Relaxed structures from a DFT study of CHCHCHCHC adsorbed on Si-terminated PtSi(011) (axes b < a < c)

They can include metastable forms and reference structures, such as a clean host or a free molecule. Learned potentials proposed many of the starting structures, and made any amorphous part.

A slab (C5H4Pt48Si48), relaxed in rev-vdW-DF2 with the first 48 atoms held:
105
Lattice="13.2958 0 0 -5.9615 11.8844 0 0 0 25" pbc="T T F"
Si 6.135 1.099 6
Si 12.101 1.52 6
Si 1.321 4.07 6
Si 7.286 4.491 6
Si -3.494 7.041 6
Si 2.472 7.462 6
Si 4.988 10.012 6
Si -2.342 10.433 6
Pt 3.877 0.831 6.859
Pt 8.06 2.352 6.859
Pt -0.938 3.802 6.859
Pt 3.245 5.323 6.859
Pt 7.544 6.773 6.859
Pt -1.569 8.294 6.859
Pt 2.729 9.744 6.859
Pt 6.912 11.265 6.859
Pt 10.164 0.376 7.21
Pt 1.167 1.826 7.21
Pt 5.35 3.347 7.21
Pt 9.648 4.797 7.21
Pt 0.535 6.318 7.21
Pt 4.834 7.768 7.21
Pt -4.279 9.289 7.21
Pt 0.019 10.739 7.21
Si 7.906 0.108 8.069
Si 10.422 2.658 8.069
Si 3.091 3.079 8.069
Si 5.607 5.629 8.069
Si -1.723 6.051 8.069
Si 0.793 8.601 8.069
Si 6.758 9.022 8.069
Si -4.021 11.572 8.069
Si 4.608 0.151 9.099
Si 7.124 2.701 9.099
Si -0.206 3.122 9.099
Si 2.31 5.672 9.099
Si 8.275 6.093 9.099
Si -2.505 8.643 9.099
Si 3.461 9.065 9.099
Si 5.977 11.615 9.099
Pt 0.567 0.984 9.958
Pt 4.866 2.433 9.958
Pt 9.049 3.955 9.958
Pt 0.051 5.405 9.958
Pt 4.234 6.926 9.958
Pt 8.533 8.376 9.958
Pt -0.58 9.897 9.958
Pt 3.719 11.347 9.958
Pt 5.799 9.379 10.243
Pt 6.948 0.466 10.267
Pt 11.172 1.974 10.254
Pt 2.13 3.442 10.27
Pt 6.352 4.942 10.255
Pt -2.683 6.42 10.255
Pt 1.545 7.91 10.263
Pt -3.255 10.87 10.277
Si 2.856 1.309 11.113
Si 8.938 1.634 11.114
Si -1.97 4.278 11.114
Si 4.123 4.613 11.123
Si 6.532 7.258 11.137
Si -0.693 7.58 11.11
Si 1.695 10.211 11.121
Si 7.783 10.564 11.06
Si -0.441 1.237 12.272
Si 5.526 1.632 12.275
Si 8.054 4.15 12.278
Si 0.717 4.618 12.291
Si 3.215 7.169 12.293
Si -1.581 10.135 12.274
Si 4.354 10.528 12.286
Si 9.126 7.584 12.389
Pt 10.516 0.974 13.012
Pt 5.703 3.907 13.036
Pt 10.042 5.379 13.037
Pt 0.893 6.922 13.039
Pt 5.199 8.31 12.975
Pt -3.9 9.88 12.988
Pt 0.372 11.332 13.044
Pt 1.536 2.435 13.09
Pt 7.268 6.259 13.107
Pt 6.655 10.821 13.089
Pt 3.586 0.449 13.201
Pt 7.824 1.876 13.201
Pt -1.234 3.391 13.191
Pt 3.018 4.877 13.208
Pt -1.801 7.836 13.182
Pt 2.401 9.338 13.205
Si 5.027 6.126 14.046
Si 1.313 0.203 14.08
Si 9.778 3.119 14.14
Si 3.821 2.715 14.167
Si -1.014 5.69 14.166
Si 0.122 9.076 14.174
Si 2.663 11.616 14.154
Si 7.898 9.616 14.845
C -5.287 11.292 15.602
H 7.276 7.446 16.106
C 7.401 8.527 16.204
C -5.701 11.542 16.913
H 0.279 0.675 17.319
C 7.097 9.129 17.414
C 7.174 10.509 17.75
H 6.746 8.473 18.219
H 6.878 10.775 18.767

A slab (C5H4Pt48Si48), relaxed in rev-vdW-DF2 with the first 48 atoms held:
105
Lattice="13.2958 0 0 -5.9615 11.8844 0 0 0 25" pbc="T T F"
Si 6.135 1.099 6
Si 12.101 1.52 6
Si 1.321 4.07 6
Si 7.286 4.491 6
Si -3.494 7.041 6
Si 2.472 7.462 6
Si 4.988 10.012 6
Si -2.342 10.433 6
Pt 3.877 0.831 6.859
Pt 8.06 2.352 6.859
Pt -0.938 3.802 6.859
Pt 3.245 5.323 6.859
Pt 7.544 6.773 6.859
Pt -1.569 8.294 6.859
Pt 2.729 9.744 6.859
Pt 6.912 11.265 6.859
Pt 10.164 0.376 7.21
Pt 1.167 1.826 7.21
Pt 5.35 3.347 7.21
Pt 9.648 4.797 7.21
Pt 0.535 6.318 7.21
Pt 4.834 7.768 7.21
Pt -4.279 9.289 7.21
Pt 0.019 10.739 7.21
Si 7.906 0.108 8.069
Si 10.422 2.658 8.069
Si 3.091 3.079 8.069
Si 5.607 5.629 8.069
Si -1.723 6.051 8.069
Si 0.793 8.601 8.069
Si 6.758 9.022 8.069
Si -4.021 11.572 8.069
Si 4.608 0.151 9.099
Si 7.124 2.701 9.099
Si -0.206 3.122 9.099
Si 2.31 5.672 9.099
Si 8.275 6.093 9.099
Si -2.505 8.643 9.099
Si 3.461 9.065 9.099
Si 5.977 11.615 9.099
Pt 0.567 0.984 9.958
Pt 4.866 2.433 9.958
Pt 9.049 3.955 9.958
Pt 0.051 5.405 9.958
Pt 4.234 6.926 9.958
Pt 8.533 8.376 9.958
Pt -0.58 9.897 9.958
Pt 3.719 11.347 9.958
Pt 2.139 3.46 10.242
Pt 6.356 4.942 10.226
Pt 6.947 0.476 10.251
Pt 11.171 1.96 10.256
Pt -2.676 6.414 10.267
Pt 1.543 7.911 10.264
Pt 5.8 9.38 10.261
Pt -3.278 10.878 10.25
Si 2.91 1.303 11.068
Si 8.935 1.632 11.11
Si -1.97 4.269 11.116
Si 6.51 7.234 11.117
Si -0.688 7.583 11.123
Si 1.693 10.22 11.113
Si 7.775 10.552 11.113
Si 4.149 4.574 11.159
Si -0.485 1.217 12.284
Si 8.091 4.201 12.285
Si 0.713 4.628 12.275
Si 3.214 7.122 12.309
Si 9.202 7.593 12.281
Si -1.583 10.119 12.283
Si 4.373 10.539 12.291
Si 5.479 1.707 12.434
Pt 1.519 2.407 12.876
Pt 10.521 0.966 13.044
Pt 5.809 4.001 12.953
Pt 0.887 6.925 13.045
Pt 5.189 8.339 13.039
Pt -3.939 9.895 13.042
Pt 0.396 11.345 13.02
Pt 3.594 0.403 13.136
Pt 10.031 5.415 13.062
Pt 7.844 1.89 13.193
Pt -1.26 3.406 13.199
Pt 3.03 4.844 13.2
Pt 7.282 6.405 13.203
Pt -1.804 7.858 13.205
Pt 2.42 9.324 13.186
Pt 6.671 10.799 13.228
Si 1.293 0.172 14.067
Si 4.98 6.017 14.065
Si 9.764 3.136 14.158
Si -0.994 5.692 14.16
Si 7.483 8.66 14.156
Si 0.142 9.097 14.155
Si 2.643 11.619 14.165
Si 2.956 2.235 14.8
C 1.935 0.908 15.621
H 4.82 3.546 16.005
C 4.058 2.776 16.147
C 2.055 0.581 16.973
C 3.902 2.22 17.403
H -4.529 11.675 17.409
C 2.976 1.219 17.802
H 4.567 2.585 18.195
H 3.012 0.911 18.849

A slab (C5H4Pt48Si48), relaxed in rev-vdW-DF2 with the first 48 atoms held:
105
Lattice="13.2958 0 0 -5.9615 11.8844 0 0 0 25" pbc="T T F"
Si 6.135 1.099 6
Si 12.101 1.52 6
Si 1.321 4.07 6
Si 7.286 4.491 6
Si -3.494 7.041 6
Si 2.472 7.462 6
Si 4.988 10.012 6
Si -2.342 10.433 6
Pt 3.877 0.831 6.859
Pt 8.06 2.352 6.859
Pt -0.938 3.802 6.859
Pt 3.245 5.323 6.859
Pt 7.544 6.773 6.859
Pt -1.569 8.294 6.859
Pt 2.729 9.744 6.859
Pt 6.912 11.265 6.859
Pt 10.164 0.376 7.21
Pt 1.167 1.826 7.21
Pt 5.35 3.347 7.21
Pt 9.648 4.797 7.21
Pt 0.535 6.318 7.21
Pt 4.834 7.768 7.21
Pt -4.279 9.289 7.21
Pt 0.019 10.739 7.21
Si 7.906 0.108 8.069
Si 10.422 2.658 8.069
Si 3.091 3.079 8.069
Si 5.607 5.629 8.069
Si -1.723 6.051 8.069
Si 0.793 8.601 8.069
Si 6.758 9.022 8.069
Si -4.021 11.572 8.069
Si 4.608 0.151 9.099
Si 7.124 2.701 9.099
Si -0.206 3.122 9.099
Si 2.31 5.672 9.099
Si 8.275 6.093 9.099
Si -2.505 8.643 9.099
Si 3.461 9.065 9.099
Si 5.977 11.615 9.099
Pt 0.567 0.984 9.958
Pt 4.866 2.433 9.958
Pt 9.049 3.955 9.958
Pt 0.051 5.405 9.958
Pt 4.234 6.926 9.958
Pt 8.533 8.376 9.958
Pt -0.58 9.897 9.958
Pt 3.719 11.347 9.958
Pt -3.249 10.895 10.222
Pt 6.952 0.467 10.259
Pt 11.169 1.966 10.259
Pt 2.13 3.452 10.267
Pt 6.357 4.933 10.296
Pt -2.681 6.41 10.263
Pt 1.55 7.91 10.267
Pt 5.793 9.366 10.273
Si 7.773 10.571 11.018
Si 2.877 1.306 11.077
Si 8.932 1.644 11.117
Si -1.975 4.269 11.124
Si 4.123 4.62 11.137
Si -0.677 7.568 11.117
Si 1.697 10.21 11.125
Si 6.499 7.23 11.164
Si -0.47 1.227 12.28
Si 5.518 1.627 12.285
Si 8.02 4.209 12.305
Si 0.731 4.599 12.285
Si 3.274 7.146 12.311
Si 9.194 7.536 12.3
Si -1.548 10.099 12.28
Si 4.35 10.531 12.273
Pt -3.92 9.869 12.849
Pt 10.512 0.97 13.032
Pt 1.523 2.386 12.992
Pt 0.939 6.894 13.047
Pt 0.405 11.328 13.029
Pt 5.713 3.9 13.148
Pt 10.017 5.379 13.067
Pt 6.652 10.8 13.1
Pt 3.554 0.365 13.18
Pt 7.825 1.904 13.205
Pt -1.242 3.397 13.206
Pt -1.785 7.807 13.19
Pt 5.224 8.35 13.15
Pt 2.436 9.318 13.208
Pt 3.047 4.861 13.254
Pt 7.253 6.398 13.29
Si 1.28 0.061 13.992
Si 3.791 2.704 14.181
Si 9.77 3.125 14.166
Si -0.977 5.68 14.178
Si 4.962 6.121 14.199
Si 7.548 8.802 14.172
Si 0.149 9.055 14.16
Si 2.653 11.623 14.165
C 3.478 1.209 15.213
C 8.331 9.133 15.86
C -4.498 11.726 15.883
C 2.631 0.787 16.171
H 0.586 0.304 16.383
C -4.459 10.287 16.374
H 8.476 8.247 16.491
H 2.595 1.334 17.125
H -3.964 10.199 17.352

A slab (C5H4Pt48Si48), relaxed in rev-vdW-DF2 with the first 48 atoms held:
105
Lattice="13.2958 0 0 -5.9615 11.8844 0 0 0 25" pbc="T T F"
Si 6.135 1.099 6
Si 12.101 1.52 6
Si 1.321 4.07 6
Si 7.286 4.491 6
Si -3.494 7.041 6
Si 2.472 7.462 6
Si 4.988 10.012 6
Si -2.342 10.433 6
Pt 3.877 0.831 6.859
Pt 8.06 2.352 6.859
Pt -0.938 3.802 6.859
Pt 3.245 5.323 6.859
Pt 7.544 6.773 6.859
Pt -1.569 8.294 6.859
Pt 2.729 9.744 6.859
Pt 6.912 11.265 6.859
Pt 10.164 0.376 7.21
Pt 1.167 1.826 7.21
Pt 5.35 3.347 7.21
Pt 9.648 4.797 7.21
Pt 0.535 6.318 7.21
Pt 4.834 7.768 7.21
Pt -4.279 9.289 7.21
Pt 0.019 10.739 7.21
Si 7.906 0.108 8.069
Si 10.422 2.658 8.069
Si 3.091 3.079 8.069
Si 5.607 5.629 8.069
Si -1.723 6.051 8.069
Si 0.793 8.601 8.069
Si 6.758 9.022 8.069
Si -4.021 11.572 8.069
Si 4.608 0.151 9.099
Si 7.124 2.701 9.099
Si -0.206 3.122 9.099
Si 2.31 5.672 9.099
Si 8.275 6.093 9.099
Si -2.505 8.643 9.099
Si 3.461 9.065 9.099
Si 5.977 11.615 9.099
Pt 0.567 0.984 9.958
Pt 4.866 2.433 9.958
Pt 9.049 3.955 9.958
Pt 0.051 5.405 9.958
Pt 4.234 6.926 9.958
Pt 8.533 8.376 9.958
Pt -0.58 9.897 9.958
Pt 3.719 11.347 9.958
Pt 6.955 0.466 10.257
Pt 11.181 1.968 10.264
Pt 2.133 3.439 10.26
Pt 6.346 4.938 10.294
Pt -2.675 6.415 10.267
Pt 1.548 7.908 10.27
Pt 5.806 9.384 10.266
Pt -3.267 10.888 10.261
Si 2.858 1.303 11.14
Si 8.95 1.636 11.112
Si -1.976 4.271 11.123
Si 6.508 7.245 11.121
Si -0.685 7.581 11.125
Si 1.705 10.21 11.118
Si 7.795 10.562 11.122
Si 4.111 4.612 11.153
Si -0.425 1.222 12.303
Si 5.546 1.627 12.253
Si 8.049 4.191 12.282
Si 0.719 4.612 12.251
Si 3.234 7.146 12.284
Si 9.203 7.586 12.288
Si -1.573 10.133 12.283
Si 4.394 10.552 12.292
Pt 10.543 0.977 13.041
Pt 1.547 2.418 13.041
Pt 10.024 5.399 13.047
Pt 0.899 6.913 13.046
Pt 5.214 8.364 13.048
Pt -3.892 9.903 13.024
Pt 0.406 11.328 13.047
Pt 5.722 3.903 13.105
Pt 3.618 0.439 13.232
Pt 7.854 1.896 13.196
Pt -1.234 3.403 13.199
Pt 7.249 6.357 13.192
Pt -1.797 7.845 13.204
Pt 2.434 9.328 13.192
Pt 6.699 10.814 13.21
Pt 3.04 4.907 13.253
Si 1.327 0.151 14.163
Si 9.785 3.144 14.155
Si -0.993 5.685 14.162
Si 4.983 6.112 14.152
Si 7.49 8.662 14.175
Si 0.151 9.074 14.158
Si 2.681 11.619 14.169
Si 4.342 2.463 14.503
C 2.722 3.304 14.667
C 2.121 3.464 15.94
H 1.144 3.96 16.017
C 4.854 2.018 16.203
H 5.781 1.489 16.439
C 2.724 3.018 17.108
C 3.982 2.343 17.219
H 2.19 3.197 18.045
H 4.268 2.062 18.239
